Relaxed structures from a DFT study of perovskite CaHfO3; (111) film at 0% biaxial strain

They can include metastable forms, forms that only their symmetry keeps from distorting, and reference structures, such as a clean host or a free molecule. Many lattices were held, and may come from another functional. Learned potentials proposed many of the starting structures, and made any amorphous part.

A crystal, started in the perovskite structure (CaHfO3), loosely relaxed in PBEsol while clamped as a (111) film:
{"group": "P2_1/c", "cell": {"a": 5.572, "b": 5.621, "c": 9.716, "beta": 124.87}, "sites": [["Ca", "4e", 0.2617, 0.5475, 0.7502], ["Hf", "2b", 0.5, 0, 0], ["Hf", "2c", 0, 0, 0.5], ["O", "4e", 0.1453, 0.5387, 0.2501], ["O", "4e", 0.2539, 0.1988, 0.0562], ["O", "4e", 0.3581, 0.6986, 0.0559]]}

A crystal, started in the perovskite structure (CaHfO3), relaxed in PBEsol while clamped as a (111) film:
{"group": "P2_1/c", "cell": {"a": 7.911, "b": 5.621, "c": 5.686, "beta": 90.09}, "sites": [["Ca", "4e", 0.2501, 0.5118, 0.0472], ["Hf", "2a", 0, 0, 0], ["Hf", "2b", 0.5, 0, 0], ["O", "4e", 0.0561, 0.7008, 0.7983], ["O", "4e", 0.25, 0.1065, 0.9606], ["O", "4e", 0.444, 0.7008, 0.7982]]}

A crystal, started in the perovskite structure (CaHfO3), relaxed in r2SCAN+rVV10 while clamped as a (111) film:
{"group": "P2_1/c", "cell": {"a": 7.915, "b": 5.623, "c": 5.688, "beta": 90.09}, "sites": [["Ca", "4e", 0.2501, 0.5112, 0.0472], ["Hf", "2a", 0, 0, 0], ["Hf", "2b", 0.5, 0, 0], ["O", "4e", 0.055, 0.7005, 0.7985], ["O", "4e", 0.25, 0.105, 0.9617], ["O", "4e", 0.445, 0.7005, 0.7984]]}

A crystal, started in the perovskite structure (CaHfO3), relaxed in LDA while clamped as a (111) film:
{"group": "P2_1/c", "cell": {"a": 7.832, "b": 5.568, "c": 5.639, "beta": 90.08}, "sites": [["Ca", "4e", 0.2501, 0.5129, 0.0495], ["Hf", "2a", 0, 0, 0], ["Hf", "2b", 0.5, 0, 0], ["O", "4e", 0.0579, 0.7002, 0.7989], ["O", "4e", 0.25, 0.1098, 0.9588], ["O", "4e", 0.4421, 0.7001, 0.7988]]}
